Relaxed structures: In0.9375Ga0.0625P/Al0.1875Ga0.8125As on AlAs(110)

Each layer is strained to the substrate's lattice, and an alloy is one quasirandom cell.

Bulk In0.9375Ga0.0625P, strained in its (110) plane (In0.9375Ga0.0625P), relaxed in r2SCAN+rVV10:
{"group": "Pm", "cell": {"a": 8.497, "b": 8.012, "c": 11.33, "beta": 90.0}, "sites": [["Ga", "1b", 0.1251, 0.5, 0.249], ["In", "1a", 0.125, 0, 0.7462], ["In", "1a", 0.125, 0, 0.2471], ["In", "1a", 0.625, 0, 0.247], ["In", "1a", 0.625, 0, 0.7477], ["In", "1b", 0.125, 0.5, 0.7469], ["In", "1b", 0.625, 0.5, 0.7477], ["In", "1b", 0.625, 0.5, 0.246], ["In", "2c", 0.3727, 0.2532, 0.9998], ["In", "2c", 0.3727, 0.2522, 0.4944], ["In", "2c", 0.8772, 0.2522, 0.4944], ["In", "2c", 0.8773, 0.2532, 0.9998], ["P", "1a", 0.3742, 0, 0.6251], ["P", "1a", 0.3751, 0, 0.1279], ["P", "1a", 0.8749, 0, 0.1279], ["P", "1a", 0.8758, 0, 0.6251], ["P", "1b", 0.362, 0.5, 0.1359], ["P", "1b", 0.3751, 0.5, 0.6279], ["P", "1b", 0.8749, 0.5, 0.6279], ["P", "1b", 0.8881, 0.5, 0.1359], ["P", "2c", 0.125, 0.2497, 0.8776], ["P", "2c", 0.125, 0.262, 0.3699], ["P", "2c", 0.625, 0.2504, 0.3775], ["P", "2c", 0.625, 0.2514, 0.8808]]}

A superlattice of the two layers (6 Al, 32 As, 28 Ga, 30 In and 32 P atoms), relaxed in r2SCAN:
128
Lattice="8.0115 0 0 0 11.33 0 0 0 32.9699" pbc="T T T"
P 2.003 4.108 1.017
P 6.009 4.118 0.993
P 2.003 9.796 0.988
P 6.009 9.792 1.033
In 0.002 5.623 1.054
In 4.004 5.623 1.054
In 0 11.302 1.06
In 4.006 11.302 1.06
In 2.003 8.455 3.141
P 4.012 1.281 3.221
P 8.005 1.281 3.221
In 2.003 2.783 3.195
In 6.009 2.787 3.154
P 4.007 6.965 3.188
P 8.011 6.965 3.188
In 6.009 8.459 3.209
P 6.009 4.14 5.292
P 2.003 4.178 5.322
In 4.024 5.656 5.344
In 7.993 5.656 5.344
P 2.003 9.789 5.287
P 6.009 9.706 5.441
In 4.029 11.247 5.353
In 7.989 11.247 5.353
In 2.003 2.801 7.437
In 6.009 2.791 7.425
In 2.003 8.452 7.428
P 0.003 1.308 7.453
P 4.003 1.308 7.453
P 4.102 7.059 7.454
P 7.915 7.059 7.454
Ga 6.009 8.43 7.451
P 6.009 9.715 9.46
P 6.009 4.135 9.559
P 2.003 4.167 9.558
In 4.023 5.649 9.561
In 7.995 5.649 9.562
P 2.003 9.8 9.56
In 4.03 11.256 9.562
In 7.987 11.256 9.561
P 4.017 1.271 11.713
P 7.999 1.271 11.711
In 2.003 2.778 11.686
In 6.008 2.784 11.687
P 4.008 6.97 11.712
P 8.009 6.97 11.713
In 2.003 8.453 11.687
In 6.008 8.462 11.686
P 6.008 4.134 13.816
P 2.003 4.164 13.814
P 2.003 9.8 13.814
In 4.022 5.651 13.865
In 7.994 5.651 13.867
P 6.008 9.714 13.912
In 4.028 11.26 13.869
In 7.988 11.259 13.863
In 2.004 2.809 15.937
Ga 6.006 8.447 15.922
In 2.003 8.466 15.949
P 0.002 1.3 15.993
P 4.003 1.3 16
In 6.007 2.803 15.954
P 4.101 7.052 15.994
P 7.914 7.053 15.995
As 6.012 9.922 17.922
Ga 4.024 0.027 17.968
Al 7.993 0.037 17.961
As 2.002 4.395 18.015
Al 4.025 5.762 17.966
Al 7.992 5.763 17.967
As 6.009 4.357 18.052
As 1.999 10.007 18.056
As 8.005 1.488 19.947
As 4.012 1.488 19.951
Ga 2.003 2.908 19.972
Ga 6.009 2.904 20.01
As 0 7.166 19.976
As 4.006 7.165 19.976
Ga 2.004 8.571 20.023
Ga 6.007 8.573 19.973
Ga 0.001 0.087 21.962
Ga 4.005 0.083 21.964
As 2.004 4.318 21.978
As 6.008 4.327 21.996
Ga 0.001 5.738 21.968
Ga 4.005 5.739 21.968
As 2.003 10.003 21.999
As 6.009 10.003 21.964
As -0.001 1.494 23.966
As 4.007 1.494 23.966
Ga 2.003 2.906 23.979
Ga 6.008 2.908 23.986
As 0.001 7.158 23.965
As 4.005 7.157 23.965
Ga 2.004 8.574 23.983
Ga 6.007 8.575 23.962
Al 0 0.074 25.96
Ga 4.006 0.07 25.961
As 2.003 4.329 25.979
As 6.009 4.329 25.983
Al 0 5.737 25.961
Al 4.006 5.737 25.961
As 2.001 9.992 25.982
As 6.011 9.989 25.973
As 0 1.494 27.952
As 4.006 1.494 27.954
Ga 2.003 2.908 27.983
Ga 6.009 2.907 27.982
As 0 7.162 27.95
As 4.006 7.16 27.951
Ga 2.005 8.574 27.983
Ga 6.007 8.575 27.984
Ga -0.001 0.075 29.943
Ga 4.007 0.073 29.942
Ga 0 5.744 29.942
Ga 4.006 5.744 29.943
As 2.004 4.334 29.983
As 6.008 4.335 29.976
As 2.003 9.998 29.977
As 6.009 9.994 29.989
As 0 1.508 31.913
As 4.006 1.508 31.912
As 0.001 7.172 31.917
As 4.006 7.172 31.917
Ga 2.003 2.897 31.974
Ga 6.009 2.896 31.961
Ga 2.003 8.562 31.964
Ga 6.009 8.564 31.992
